Relaxed structures: amorphous SiO2/HfO2 with an oxide layer of 50% Ba and 50% Lu

Each slab has the added oxide between SiO2 below and HfO2 above. Learned potentials melted, quenched and relaxed it. DFT then relaxed only its middle, for up to 12 steps.

A slab (Ba4Hf24Lu4O106Si24), relaxed in r2SCAN:
162
Lattice="10.5 0 0 0 10.5 0 0 0 29" pbc="T T F"
O 5.884 4.93 5.096
O 6.747 2.186 5.183
O 7.482 9.965 5.249
O 4.007 6.961 5.381
O 6.456 7.503 5.394
O 4.28 2.982 5.545
O 2.08 8.963 5.589
O 2.395 1.121 5.665
O 1.711 3.65 5.749
O 1.597 6.34 5.718
Si 5.82 3.424 5.752
Si 5.43 6.338 5.824
Si 7.099 0.85 6.049
Si 2.645 7.499 6.07
O 8.898 7.745 6.107
Si 7.484 8.54 6.061
Si 2.865 2.581 6.186
O 9.919 5.189 6.168
Si 1.023 4.974 6.36
Si 1.762 10.338 6.419
O 0.201 0.15 6.749
O 5.765 0.5 6.949
Si 9.241 6.435 6.997
O 8.332 1.097 7.069
O 6.34 3.605 7.293
O 5.428 6.012 7.439
O 7.07 8.876 7.609
O 7.943 5.783 7.689
O 2.886 7.628 7.675
O 3.097 2.569 7.785
Si 9.657 0.679 7.879
O 2.472 10.2 7.863
O 1.308 4.886 7.962
Si 6.574 5.019 8.076
O 10.321 6.966 8.119
Si 6.027 9.979 8.199
Si 3.154 8.936 8.597
O 10.076 2.051 8.674
O 4.735 9.194 8.727
O 9.348 10.004 8.916
Si 0.317 5.686 9.041
O 9.662 4.567 9.234
Si 3.38 2.369 9.334
O 6.796 10.341 9.625
O 6.434 4.932 9.672
Si 9.638 3.064 9.862
O 3.938 1.068 9.972
O 2.758 8.713 10.111
Si 8.301 9.763 10.14
O 8.045 2.944 10.324
O 3.022 3.557 10.253
O 0.66 6.285 10.485
O 8.361 8.245 10.613
Ba 3.363 6.108 10.735
Si 7.249 4.24 10.93
O 0.033 2.885 11.141
Lu 4.422 9.674 11.231
O 8.81 0.231 11.35
O 8.349 5.122 11.753
Lu 9.498 6.958 11.76
O 4.92 7.759 11.828
O 6.106 3.766 11.94
Ba 2.284 2.269 12.491
Si 9.411 0.083 12.849
O 2.974 10.177 12.844
Lu 9.442 3.294 13.033
O 4.18 5.158 13.028
O 10.15 9.095 13
O 0.864 4.441 13.143
O 5.426 10.424 13.147
O 10.297 1.317 13.301
Si 5.358 4.105 13.375
Lu 5.356 6.994 13.699
O 7.282 7.854 13.793
O 8.095 10.447 13.829
O 4.839 2.675 13.934
O 0.011 6.829 13.853
Si 4.068 9.995 14.013
O 7.705 2.679 14.139
Si 0.47 5.301 14.424
O 6.255 4.948 14.459
Si 10.484 8.38 14.495
Hf 6.352 1.266 14.56
O 4.244 8.509 14.693
Si 7.723 9.063 14.722
O 9.607 4.492 14.961
O 1.245 8.86 15.296
O 4.171 0.421 15.355
O 9.151 8.646 15.39
O 1.37 5.405 15.715
O 6.684 9.846 15.702
Hf 7.44 3.953 16.024
O 6.401 2.163 16.305
Ba 3.619 2.881 16.517
O 8.325 5.824 16.699
Hf 4.712 9.172 16.776
Hf 10.314 4.98 17.109
O 5.908 7.678 17.137
O 0.971 3.284 17.383
Hf 1.208 9.056 17.376
O 10.328 0.008 17.5
O 8.747 3.425 17.498
O 6.088 4.57 17.454
O 0.309 7.128 17.501
O 3.129 8.152 17.545
O 2.415 0.322 17.851
Hf 7.144 6.52 18.107
Ba 7.748 0.42 18.23
O 5.152 10.401 18.216
Hf 0.729 1.604 18.399
O 4.306 2.476 18.897
O 8.372 7.861 18.96
O 9.735 5.257 19.065
Hf 5.39 4.037 19.345
O 4.399 5.785 19.276
Hf 10.249 7.202 19.45
Hf 3.649 0.534 19.513
O 9.642 1.93 19.536
Hf 3.142 7.302 19.467
O 1.13 8.712 19.451
Hf 8.712 3.608 19.645
O 6.956 2.551 19.8
O 7.096 5.318 19.83
O 1.962 1.822 19.915
O 1.599 6.05 19.868
O 3.656 9.129 20.099
O 0.172 0.385 21.496
O 5.423 0.382 21.498
O 0.168 3.872 21.507
O 5.419 3.872 21.5
O 0.17 7.371 21.496
O 5.421 7.372 21.494
O 2.696 0.375 21.687
O 7.946 0.379 21.695
O 2.693 3.871 21.701
O 7.944 3.875 21.704
O 2.692 7.369 21.685
O 7.943 7.377 21.692
Hf 1.576 2.122 21.986
Hf 6.828 2.126 21.988
Hf 1.576 5.62 21.986
Hf 6.828 5.625 21.983
Hf 1.581 9.123 21.974
Hf 6.831 9.127 21.982
Hf 4.162 0.372 23.078
Hf 9.416 0.376 23.081
Hf 4.164 3.87 23.083
Hf 9.412 3.874 23.09
Hf 4.161 7.37 23.073
Hf 9.412 7.375 23.079
O 5.452 5.624 23.45
O 0.204 9.127 23.441
O 5.452 9.123 23.445
O 0.204 2.122 23.46
O 3.013 2.118 23.512
O 5.452 2.124 23.458
O 8.264 2.125 23.517
O 0.203 5.627 23.457
O 3.014 5.625 23.509
O 8.263 5.63 23.511
O 3.013 9.12 23.499
O 8.265 9.126 23.51

A slab (Ba4Hf24Lu4O106Si24), relaxed in r2SCAN:
162
Lattice="10.5 0 0 0 10.5 0 0 0 29" pbc="T T F"
O 0.84 8.941 5.011
O 9.098 7.178 5.253
O 5.346 7.885 5.33
O 3.725 9.862 5.274
O 8.989 4.465 5.515
O 6.382 10.398 5.464
O 1.665 0.791 5.577
O 8.192 1.866 5.67
O 2.261 3.598 5.742
O 4.191 5.452 5.706
O 6.791 5.821 5.73
Si 2.143 9.735 5.715
Si 9.937 8.491 5.79
Si 5.168 9.394 5.897
O 8.937 9.77 5.879
Si 8.383 5.905 6
Si 5.375 6.476 6.128
Si 7.77 0.373 6.178
Si 1.586 2.216 6.34
Si 9.028 3.075 6.367
O 0.037 2.566 6.546
Si 2.922 4.879 6.534
O 1.899 6.135 6.773
O 2.336 8.826 7.076
O 10.449 7.977 7.244
O 5.347 9.317 7.526
O 8.534 5.994 7.625
Si 1.474 7.513 7.552
O 2.355 1.893 7.726
O 5.153 6.781 7.725
O 7.542 0.557 7.774
O 8.458 3.424 7.865
O 3.437 4.273 7.965
Si 5.214 8.133 8.641
Si 8.52 4.809 8.735
Si 2.932 2.97 8.779
O 1.494 6.888 9.083
O 9.182 9.641 9.101
Si 7.608 10.062 9.105
O 10.033 4.998 9.334
O 6.646 8.676 9.342
O 4.223 2.344 9.578
O 3.929 8.029 9.637
O 7.432 4.96 9.884
O 1.279 9.361 9.928
O 1.924 3.394 9.982
Si 0.311 6.234 10.003
O 3.622 10.427 10.13
Si 10.174 9.101 10.259
O 7.337 0.523 10.379
O 9.861 7.492 10.376
Si 2.84 9.044 10.444
Si 4.08 1.296 10.799
Si 7.493 5.087 11.54
O 0.79 5.655 11.451
Si 2.277 3.342 11.599
O 9.739 9.695 11.68
O 5.324 1.145 11.803
O 2.876 1.795 11.814
Si 6.811 0.43 11.915
O 8.933 4.386 11.937
O 7.507 6.629 12.003
O 2.779 8.626 11.968
O 3.267 4.388 12.213
O 6.199 4.438 12.159
Ba 4.541 6.576 12.334
O 0.811 3.203 12.377
Si 10.437 4.606 12.397
O 6.725 9.451 12.48
Lu 8.428 8.265 12.827
O 7.581 1.404 12.978
Ba 1.185 0.018 13.103
Ba 5.353 2.993 13.919
O 0.094 5.151 13.906
O 10.441 8.176 13.913
Si 8.232 1.45 14.512
O 9.337 0.218 14.588
O 9.091 2.789 14.635
Hf 1.126 6.707 14.801
O 3.086 6.689 14.772
O 7.93 8.196 15.034
O 3.027 3.408 15.22
Lu 0.432 3.343 15.357
O 7.006 1.354 15.563
Hf 9.525 9.048 15.634
O 1.592 1.375 15.765
O 5.592 4.806 15.896
Si 3.008 2.113 16.201
O 1.192 5.166 16.203
O 0.697 7.991 16.24
O 4.413 1.348 16.298
Lu 3.531 5.27 16.307
Ba 5.945 8.127 16.773
O 10.429 3.13 17.515
O 9.852 9.797 17.548
Hf 6.179 1.439 17.587
O 2.565 2.777 17.678
O 7.593 2.97 17.686
Hf 6.438 4.718 17.719
O 7.543 6.383 17.705
O 7.088 10.162 17.785
O 2.08 9.836 17.936
Lu 0.783 1.094 18
O 2.255 6.552 17.963
O 4.746 5.798 18.149
O 10.186 6.452 18.112
Hf 0.813 4.825 18.302
Hf 0.779 8.205 18.285
O 5.172 3.221 18.422
O 4.596 0.906 19.005
O 4.511 8.358 19.035
Hf 8.434 9.963 19.323
O 9.746 1.176 19.421
Hf 8.706 2.912 19.398
Hf 8.598 6.542 19.414
Hf 3.546 6.666 19.446
Hf 3.373 9.918 19.437
Hf 3.577 2.71 19.451
O 9.804 8.367 19.636
O 2.376 4.588 19.743
O 9.892 4.574 19.699
O 7.265 1.299 19.831
O 7.298 4.733 19.805
O 2.121 1.237 19.855
O 2.074 8.176 19.944
O 7.343 8.196 19.88
O 3.244 2.948 21.522
O 8.492 2.959 21.514
O 8.495 6.445 21.513
O 3.245 6.454 21.52
O 8.49 9.947 21.513
O 3.242 9.95 21.521
O 0.718 2.952 21.708
O 5.966 2.952 21.708
O 0.721 6.453 21.713
O 5.969 6.451 21.706
O 0.716 9.952 21.707
O 5.964 9.952 21.709
Hf 1.835 1.202 22.004
Hf 7.081 1.202 21.996
Hf 1.838 4.702 22.004
Hf 7.089 4.701 21.999
Hf 1.837 8.203 22.006
Hf 7.084 8.202 21.996
Hf 4.503 2.95 23.104
Hf 9.75 2.951 23.097
Hf 4.505 6.45 23.102
Hf 9.75 6.449 23.099
Hf 4.5 9.95 23.105
Hf 9.748 9.95 23.097
O 0.398 1.201 23.526
O 3.209 1.2 23.476
O 5.652 1.201 23.528
O 8.458 1.203 23.462
O 0.403 4.699 23.528
O 3.214 4.703 23.474
O 5.656 4.7 23.526
O 8.461 4.703 23.474
O 0.4 8.203 23.529
O 3.212 8.203 23.477
O 5.654 8.2 23.525
O 8.46 8.199 23.465

A slab (Ba4Hf24Lu4O106Si24), relaxed in r2SCAN:
162
Lattice="10.5 0 0 0 10.5 0 0 0 30" pbc="T T F"
O 9.739 0.756 5.487
O 1.187 9.284 5.617
O 9.006 8.667 5.815
O 8.738 3.546 5.914
O 8.251 6.157 5.898
Si 10.173 9.781 6.073
O 3.973 8.956 6.216
O 6.047 0.08 6.332
O 2.245 6.961 6.274
Si 9.345 2.083 6.398
O 5.645 2.652 6.423
O 3.972 4.904 6.423
O 6.487 8.022 6.485
Si 2.411 8.58 6.488
Si 8.047 7.609 6.612
Si 8.325 4.835 6.835
O 3.032 2.526 6.941
Si 5.438 9.182 6.891
Si 6.451 1.424 7.135
O 0.265 2.458 7.064
Si 4.377 3.445 7.055
Si 2.793 5.747 7.202
O 8.058 1.578 7.258
Si 1.647 2.975 7.696
O 1.712 4.614 7.674
O 6.914 4.845 7.682
O 10.213 9.863 7.694
O 9.506 5.06 7.948
O 2.159 9.079 8.024
O 8.411 7.379 8.221
O 3.34 6.514 8.514
O 5.422 9.258 8.534
O 4.755 3.789 8.615
O 0.404 7.352 8.617
Si 0.667 8.96 8.638
O 5.941 1.275 8.668
Si 9.608 6.411 8.846
O 1.731 2.239 9.125
Si 6.05 4.673 9.063
Si 5.76 10.456 9.589
O 5.602 5.953 9.87
O 7.035 3.766 10.005
Si 4.087 6.713 9.98
O 10.322 3.718 10.115
O 0.406 9.331 10.179
O 7.231 10.119 10.225
O 9.159 6.089 10.359
Si 0.887 2.546 10.485
O 4.656 7.933 10.788
O 4.867 0.474 10.855
O 0.044 1.256 10.893
Si 9.692 4.789 11.143
O 3.205 5.836 11.079
Si 0.018 10.254 11.44
Si 7.118 3.398 11.591
Si 7.549 0.18 11.701
O 7.379 1.804 11.825
O 1.639 3.015 11.856
O 8.573 4.074 12.075
O 0.34 5.301 12.131
O 9.022 10.117 12.092
Lu 6.156 6.429 12.206
O 5.984 4.245 12.318
Si 4.851 0.147 12.481
O 3.732 9.504 12.563
O 1.064 9.942 12.609
Si 3.08 6.268 12.655
O 6.432 10.07 12.741
Si 1.178 4.145 12.947
O 2.056 7.51 12.851
Si 2.327 9.081 13.185
O 4.474 6.52 13.436
O 2.486 4.948 13.453
O 7.706 6.292 13.566
O 4.596 1.2 13.651
O 0.137 3.769 14.119
Hf 8.68 4.799 14.45
O 2.415 9.337 14.747
O 7.49 3.396 14.863
Ba 4.819 4.034 14.943
Ba 7.33 0.92 15.387
Lu 3.302 0.837 15.57
O 2.588 2.754 15.57
O 9.523 5.348 16.142
Lu 1.057 4.066 16.173
Ba 4.059 7.669 16.165
Ba 0.242 8.595 16.213
O 2.242 5.674 16.614
O 5.556 5.786 16.557
O 5.146 0.593 16.737
O 9.226 0.11 16.796
O 1.911 0.065 16.904
O 0.574 4.008 18.29
O 7.376 7.035 18.281
Lu 9.075 5.667 18.395
O 0.51 6.693 18.443
O 3.986 4.221 18.504
O 7.304 4.329 18.457
Hf 5.732 5.683 18.483
O 3.867 6.753 18.504
O 3.876 9.298 18.514
O 0.326 9.269 18.62
Hf 5.382 0.203 18.746
Hf 2.235 5.538 18.7
O 7.285 9.896 18.655
Hf 9.266 0.17 18.762
Hf 2.096 10.49 18.823
O 3.529 1.325 19.244
O 8.837 2.029 19.383
O 0.644 1.222 19.451
O 5.896 1.92 19.67
Hf 0.24 3.052 20.021
Hf 7.387 8.206 19.994
Hf 4.07 3.057 20.061
Hf 7.383 3.215 20.079
Hf 0.376 7.914 20.131
Hf 3.915 8.018 20.138
O 5.709 7.016 20.201
O 9.075 7.018 20.191
O 2.126 3.984 20.434
O 2.166 6.815 20.362
O 9.177 4.299 20.519
O 5.528 9.546 20.539
O 9.105 9.55 20.546
O 5.644 4.318 20.584
O 2.151 9.376 20.571
O 0.363 3.071 22.207
O 3.888 3.072 22.21
O 7.376 3.069 22.213
O 0.378 8.322 22.205
O 3.898 8.323 22.203
O 7.388 8.32 22.208
O 0.379 0.349 22.398
O 3.883 0.351 22.396
O 7.382 0.351 22.405
O 0.38 5.597 22.405
O 3.886 5.598 22.406
O 7.382 5.6 22.411
Hf 2.131 4.491 22.69
Hf 5.633 4.485 22.699
Hf 9.128 4.484 22.696
Hf 2.132 9.74 22.683
Hf 5.634 9.736 22.687
Hf 9.13 9.735 22.689
Hf 0.375 1.822 23.79
Hf 3.88 1.821 23.791
Hf 7.378 1.822 23.798
Hf 0.384 7.074 23.791
Hf 3.889 7.076 23.791
Hf 7.386 7.076 23.798
O 2.129 0.681 24.208
O 5.625 0.676 24.214
O 9.13 0.676 24.216
O 2.122 3.121 24.157
O 5.628 3.119 24.176
O 9.121 3.119 24.174
O 2.135 5.934 24.214
O 5.633 5.93 24.222
O 9.137 5.929 24.22
O 2.139 8.374 24.154
O 5.639 8.372 24.166
O 9.134 8.371 24.168

A slab (Ba4Hf24Lu4O106Si24), relaxed in r2SCAN:
162
Lattice="10.5 0 0 0 10.5 0 0 0 29" pbc="T T F"
O 0.157 7.94 5.138
O 8.508 2.124 5.171
O 2.84 7.321 5.221
O 8 7.351 5.181
O 0.565 1.267 5.325
O 2.162 9.77 5.335
O 5.884 2.443 5.41
O 5.411 6.386 5.386
O 3.276 1.653 5.541
O 7.429 4.682 5.539
O 9.048 9.944 5.536
Si 1.643 8.293 5.718
Si 9.534 1 5.803
Si 7.337 3.072 5.844
Si 9.2 8.319 5.787
Si 6.974 6.236 5.857
Si 1.981 0.748 5.95
Si 3.934 6.487 6.08
O 3.195 5.057 6.305
Si 4.66 1.943 6.36
O 4.979 0.571 7.176
O 1.437 8.235 7.315
O 9.583 1.3 7.407
O 4.41 3.12 7.449
O 9.196 7.953 7.39
O 7.467 2.858 7.452
O 7.012 6.582 7.458
O 4.149 7.168 7.522
O 1.915 0.639 7.596
Si 3.121 4.091 7.593
O 1.792 3.168 7.725
O 7.395 0.229 8.022
Si 8.22 1.629 8.21
Si 5.835 0.018 8.429
Si 8.152 7.243 8.419
Si 1.863 1.843 8.687
O 3.171 4.962 8.949
Si 1.384 8.05 8.912
O 5.311 9.06 8.898
Si 4.362 7.74 8.985
O 8.844 6.059 9.23
O 0.593 9.364 9.35
O 0.665 6.751 9.485
O 7.724 8.336 9.55
O 3.159 2.045 9.62
O 2.911 8.153 9.552
O 5.58 1.071 9.696
O 0.693 1.443 9.732
O 8.566 2.215 9.66
O 4.971 6.537 9.963
Si 4.112 5.137 10.233
Si 4.565 2.137 10.449
O 5.017 3.769 10.401
Si 0.393 10.498 10.443
Si 9.967 6.049 10.504
O 9.319 10.122 10.881
Si 8.421 8.698 10.971
Si 8.804 2.964 11.097
O 8.965 4.591 11.061
O 9.346 7.414 11.414
O 0.67 5.463 11.543
O 3.336 5.354 11.618
O 1.333 10.277 11.713
O 4.259 1.702 11.949
O 9.899 2.133 11.962
O 7.468 2.624 11.961
O 7.36 9.223 12.064
Si 1.951 5.692 12.487
Ba 6.768 4.965 12.62
Lu 8.306 0.697 12.699
Ba 4.812 9.902 12.744
Ba 1.767 2.1 13.046
O 2.034 7.183 13.08
Lu 1.006 9.004 13.383
O 1.955 4.63 13.707
O 9.851 10.438 13.987
O 6.682 0.875 14.184
O 2.639 10.053 14.211
O 6.152 3.537 14.87
O 6.885 6.186 14.905
Si 6.395 1.979 15.337
O 0.821 8.264 15.542
Lu 9.468 0.53 15.936
Ba 1.796 5.683 15.9
O 0.969 1.44 16.144
Hf 5.955 5.161 16.123
O 5.038 1.664 16.206
O 7.863 1.954 16.204
Lu 2.271 10.125 16.238
O 4.266 6.223 16.54
O 8.847 8.969 16.69
Si 10.361 8.325 16.828
O 9.973 6.912 17.532
O 3.267 8.795 17.709
O 0.564 9.507 17.694
O 6.422 3.741 17.805
O 6.544 6.287 17.821
O 2.899 0.917 17.877
O 2.901 3.501 17.879
O 10.071 3.72 17.935
O 6.359 8.796 18.012
O 9.787 1.165 18.051
Hf 1.153 2.189 18.098
Hf 4.746 7.523 18.134
Hf 4.608 2.071 18.172
Hf 8.065 7.57 18.175
O 6.444 1.181 18.261
Hf 8.114 2.251 18.372
O 1.464 5.883 19.047
Hf 10.208 5.002 19.424
O 4.595 5.947 19.43
Hf 2.962 4.694 19.53
Hf 6.493 4.872 19.479
O 8.353 5.966 19.469
Hf 2.864 9.926 19.468
Hf 6.409 10.166 19.551
Hf 10.086 10.185 19.558
O 4.573 0.646 19.69
O 1.226 0.856 19.681
O 8.227 0.708 19.838
O 8.343 8.681 19.807
O 4.772 3.416 19.888
O 8.073 3.491 19.948
O 1.205 3.492 19.967
O 4.642 8.626 19.961
O 1.194 8.805 20.048
O 2.966 4.604 21.609
O 6.463 4.61 21.607
O 9.965 4.604 21.604
O 2.967 9.852 21.608
O 6.464 9.859 21.605
O 9.961 9.855 21.605
O 2.964 2.075 21.801
O 6.463 2.082 21.799
O 9.965 2.078 21.801
O 2.964 7.324 21.802
O 6.464 7.332 21.805
O 9.964 7.327 21.796
Hf 1.215 3.191 22.09
Hf 4.713 3.195 22.09
Hf 8.214 3.196 22.088
Hf 1.215 8.441 22.087
Hf 4.713 8.444 22.092
Hf 8.215 8.446 22.088
Hf 2.963 0.605 23.192
Hf 6.463 0.609 23.189
Hf 9.963 0.606 23.19
Hf 2.963 5.855 23.194
Hf 6.463 5.859 23.193
Hf 9.963 5.857 23.188
O 1.214 1.753 23.62
O 4.713 1.755 23.616
O 8.213 1.756 23.614
O 1.214 4.561 23.562
O 4.715 4.563 23.565
O 8.214 4.564 23.562
O 1.211 7.004 23.617
O 4.712 7.004 23.62
O 8.217 7.006 23.615
O 1.212 9.811 23.559
O 4.715 9.813 23.566
O 8.214 9.814 23.563

A slab (Ba4Hf24Lu4O106Si24), relaxed in r2SCAN:
162
Lattice="10.5 0 0 0 10.5 0 0 0 30" pbc="T T F"
O 2.934 7.616 5.345
O 2.021 5.082 5.499
O 2.283 10.496 5.713
O 10.009 3.853 5.864
O 4.697 5.555 5.903
Si 3.159 6.142 6.029
O 1.854 2.555 6.119
O 7.084 4.106 6.12
Si 2.674 8.983 6.227
Si 1.091 3.98 6.297
O 6.705 0.15 6.478
Si 2.622 1.268 6.697
O 4.266 1.364 6.685
Si 8.585 3.684 6.71
O 9.384 10.019 6.674
Si 6.032 5.204 6.793
O 4.204 9.258 6.804
O 6.965 6.523 7.047
Si 5.177 0.056 7.084
O 8.49 2.088 7.054
O 1.292 8.655 7.058
Si 8.154 0.487 7.205
O 9.471 7.399 7.277
Si 10.236 8.835 7.47
O 2.877 6.383 7.616
O 1.141 4.42 7.863
O 8.774 4.814 7.891
Si 8.352 6.4 7.909
O 2.164 1.002 8.257
O 5.543 4.683 8.267
O 5.476 10.496 8.647
Si 2.068 5.465 8.68
O 8.065 0.122 8.783
O 10.206 9.215 9.05
O 4.097 2.468 9.385
O 7.909 6.973 9.412
Si 4.686 4.03 9.556
O 3.256 4.84 9.583
Si 2.959 1.348 9.693
O 1.084 6.074 9.845
Si 9.175 10.16 9.848
Si 5.296 10.163 10.162
O 5.832 8.597 10.3
O 9.857 0.988 10.399
O 10.498 3.686 10.361
O 3.692 10.496 10.375
Si 7.333 7.958 10.566
O 1.811 1.797 10.74
O 5.567 4.192 10.848
O 8.424 9.154 10.902
Si 0.261 2.194 11.021
Si 0.403 5.133 11.04
O 6.242 0.594 11.087
O 9.655 5.883 11.699
O 7.19 7.231 12.038
Ba 7.602 3.857 12.175
O 1.513 4.917 12.232
O 10.193 2.39 12.488
Ba 3.15 7.526 12.508
Si 6.154 0.522 12.725
O 5.84 9.418 12.976
O 4.743 1.211 13.068
O 0.855 8.53 13.072
Lu 9.575 7.327 13.307
O 3.026 3.071 13.365
Si 6.494 7.985 13.384
O 7.362 1.255 13.454
Si 2.054 4.324 13.688
O 5.312 7.097 13.943
Si 4.121 2.212 14.183
O 7.843 8.297 14.22
O 2.894 5.586 14.263
O 0.868 0.467 14.543
Lu 10.14 2.149 14.514
Si 1.104 9.385 14.48
O 5.301 3.217 14.731
O 0.977 3.796 14.773
O 9.43 5.882 14.76
O 8.383 3.454 14.901
O 2.658 9.084 14.905
Lu 4.88 5.354 15.344
O 3.62 1.268 15.385
O 10.334 8.711 15.353
Si 8.421 4.948 15.645
O 6.921 5.47 15.647
Lu 6.996 1.946 15.697
O 6.386 10.244 15.686
Hf 8.406 9.478 15.858
O 8.938 0.896 16.038
Hf 4.42 9.877 15.992
Ba 1.112 5.954 16.544
O 3.784 4.775 16.974
O 4.183 8.245 16.991
O 9.027 4.746 17.128
Ba 1.765 1.169 17.376
O 8.171 8.619 17.508
O 4.343 0.41 17.729
O 7.064 2.042 17.855
O 2.102 3.352 18.668
O 2.344 6.534 18.714
O 10.188 6.439 18.848
O 9.903 2.928 18.932
Hf 3.723 4.772 18.914
Hf 3.623 8.285 18.943
O 9.842 10.185 18.859
Hf 8.701 1.294 19.042
Hf 5.44 1.425 19.052
O 2.095 9.641 19.069
Hf 8.924 4.844 19.182
O 4.856 6.433 19.152
O 7.685 6.46 19.309
Hf 8.961 8.113 19.272
O 5.114 3.358 19.619
O 7.056 0.574 19.939
O 5.296 8.924 19.929
Hf 1.058 3.159 20.36
Hf 1.222 6.533 20.408
Hf 6.146 7.057 20.527
O 0.144 8.23 20.503
Hf 0.727 10.167 20.575
O 1.929 1.36 20.735
O 2.509 4.748 20.695
O 7.77 4.061 20.782
O 10.313 4.835 20.81
O 7.772 8.616 20.829
O 4.68 1.04 20.877
O 9.713 1.273 20.869
O 2.973 7.772 20.861
Hf 6.029 10.095 21.626
Hf 6.004 3.416 21.693
O 5.129 5.365 21.688
O 7.501 6.473 22.099
O 6.885 1.724 22.288
O 5.475 8.021 22.3
O 1.948 9.829 22.299
O 1.583 3.185 22.424
O 1.802 6.445 22.439
O 9.958 9.804 22.422
Hf 3.159 1.193 22.561
Hf 8.765 1.05 22.713
O 4.207 3.011 22.713
Hf 3.102 4.806 22.738
Hf 8.798 4.873 22.678
O 9.844 6.663 22.676
Hf 3.39 8.23 22.747
O 9.453 2.969 22.918
O 4.386 10.153 22.985
Hf 8.461 8.172 23.084
O 7.458 9.966 23.081
O 6.889 4.385 23.458
Hf 6.015 6.249 23.537
O 4.02 6.396 23.799
Hf 0.766 9.902 24.011
Hf 0.59 3.018 24.118
Hf 0.705 6.556 24.137
O 1.978 1.234 24.224
O 9.974 1.052 24.405
O 1.971 4.66 24.447
O 2.059 8.281 24.377
O 9.995 4.843 24.458
O 7.291 7.376 24.489
O 10.032 8.313 24.562

A slab (Ba4Hf24Lu4O106Si24), relaxed in r2SCAN:
162
Lattice="10.5 0 0 0 10.5 0 0 0 30" pbc="T T F"
O 0.076 7.246 5.431
O 2.615 6.814 5.607
O 3.907 4.44 6.012
O 7.717 6.801 5.96
O 5.443 2.107 6.098
O 6.523 4.466 6.149
O 1.752 9.341 6.073
O 5.176 6.732 6.249
Si 1.427 7.761 6.183
O 3.986 0.092 6.257
Si 3.738 6.014 6.44
Si 9.23 7.217 6.36
O 6.92 10.473 6.443
O 9.103 8.836 6.546
Si 5.208 3.607 6.575
Si 6.545 5.991 6.716
Si 5.449 0.635 6.777
Si 2.524 10.424 7.005
O 1.488 1.186 7.231
Si 8.323 10.082 7.214
O 9.348 0.839 7.416
O 10.342 3.313 7.445
O 9.539 5.99 7.404
O 1.266 7.563 7.799
Si 0.108 1.765 7.925
O 3.376 6.123 8.025
O 5.057 3.62 8.191
Si 10.142 4.735 8.225
O 5.37 0.556 8.396
O 6.45 5.825 8.367
O 2.964 9.984 8.524
O 7.96 9.428 8.64
O 1.083 5.178 8.836
Si 2.001 6.512 8.796
Si 5.653 4.68 9.254
Si 4.172 0.146 9.402
O 0.599 1.721 9.494
O 9.215 4.28 9.488
O 4.024 1.621 10.069
O 6.695 3.884 10.149
O 2.204 7.184 10.236
O 4.428 5.075 10.273
Si 8.153 9.5 10.281
O 2.124 3.557 10.639
O 8.878 8.067 10.583
O 4.41 9.554 10.562
O 8.986 0.349 10.74
Si 8.172 4.13 10.7
Si 1.321 2.175 10.887
O 6.842 9.594 11.223
Si 3.349 4.415 11.3
O 8.139 5.554 11.489
O 0.112 6.309 11.545
Si 3.946 1.744 11.681
O 8.255 2.828 11.691
Si 1.668 6.812 11.739
Si 9.092 6.896 11.692
O 2.372 1.263 11.835
Si 9.18 1.485 11.91
O 0.113 2.223 11.921
Si 5.359 9.692 11.9
O 4.151 3.28 12.184
O 2.66 5.568 12.188
O 4.987 0.764 12.408
O 1.604 7.908 12.882
O 8.777 7.434 13.151
O 5.075 8.793 13.159
O 9.072 0.732 13.327
Ba 7.295 4.907 14.181
Ba 2.637 9.861 14.243
O 9.946 4.873 14.299
Lu 10.492 6.842 14.386
Si 9.307 1.109 14.932
Ba 7.223 8.761 15.009
O 8.303 2.328 15.227
O 0.26 1.647 15.499
O 9.127 10.293 15.827
O 1.446 7.451 15.878
O 6.049 1.045 16.005
Lu 9.91 3.727 15.994
O 6.173 6.505 16.037
O 9.271 7.164 16.054
O 7.879 4.383 16.526
O 3.805 10.05 16.472
Si 5.22 0.102 17.006
Ba 3.853 7.441 17.072
Lu 7.112 2.437 17.291
O 6.136 9.245 17.345
Hf 0.248 7.188 17.438
O 0.067 5.036 17.538
Lu 10.253 0.483 17.608
Hf 7.025 5.823 17.653
O 9.305 2.49 18.012
O 5.897 4.042 18.133
O 0.619 9.096 18.16
O 5.313 0.978 18.41
O 1.926 6.54 18.487
O 8.131 7.53 18.566
O 8.422 0.145 18.863
O 5.363 6.377 18.992
O 1.388 0.868 19.093
Hf 10.091 3.985 19.225
O 8.419 5.103 19.205
Hf 7.03 9.143 19.185
O 1.595 3.922 19.723
O 5.025 9.195 19.776
Hf 5.338 4.102 20.04
Hf 1.281 9.326 20.089
O 6.747 2.451 20.2
O 0.038 7.577 20.2
Hf 4.959 0.769 20.387
O 3.904 2.568 20.358
Hf 1.736 6.065 20.357
Hf 8.449 1.357 20.52
Hf 8.636 6.635 20.48
Hf 1.82 2.062 20.575
O 10.149 2.438 20.626
O 2.825 7.891 20.564
Hf 4.885 7.328 20.677
O 6.96 7.826 20.801
O 3.646 5.35 20.9
O 3.06 0.136 20.964
O 10.278 5.238 20.968
O 10.306 10.293 21.021
O 6.871 10.494 20.968
O 6.648 5.181 21.063
O 1.558 1.221 22.629
O 5.049 1.221 22.629
O 8.555 1.216 22.627
O 1.561 6.468 22.61
O 5.044 6.469 22.611
O 8.555 6.463 22.608
O 1.556 3.939 22.822
O 5.056 3.94 22.822
O 8.556 3.934 22.812
O 1.559 9.193 22.812
O 5.054 9.193 22.812
O 8.556 9.189 22.805
Hf 10.306 5.05 23.096
Hf 3.306 5.056 23.1
Hf 6.807 5.051 23.096
Hf 3.306 10.312 23.109
Hf 6.807 10.306 23.104
Hf 10.308 10.306 23.105
Hf 1.556 2.469 24.216
Hf 5.056 2.47 24.215
Hf 8.556 2.467 24.212
Hf 1.558 7.716 24.196
Hf 5.054 7.718 24.197
Hf 8.557 7.715 24.191
O 3.305 1.174 24.591
O 6.806 1.171 24.582
O 10.306 1.169 24.584
O 3.306 3.618 24.635
O 6.809 3.616 24.634
O 10.303 3.614 24.633
O 3.305 6.424 24.575
O 6.804 6.422 24.562
O 10.307 6.419 24.564
O 3.306 8.866 24.628
O 6.808 8.862 24.623
O 10.305 8.859 24.622
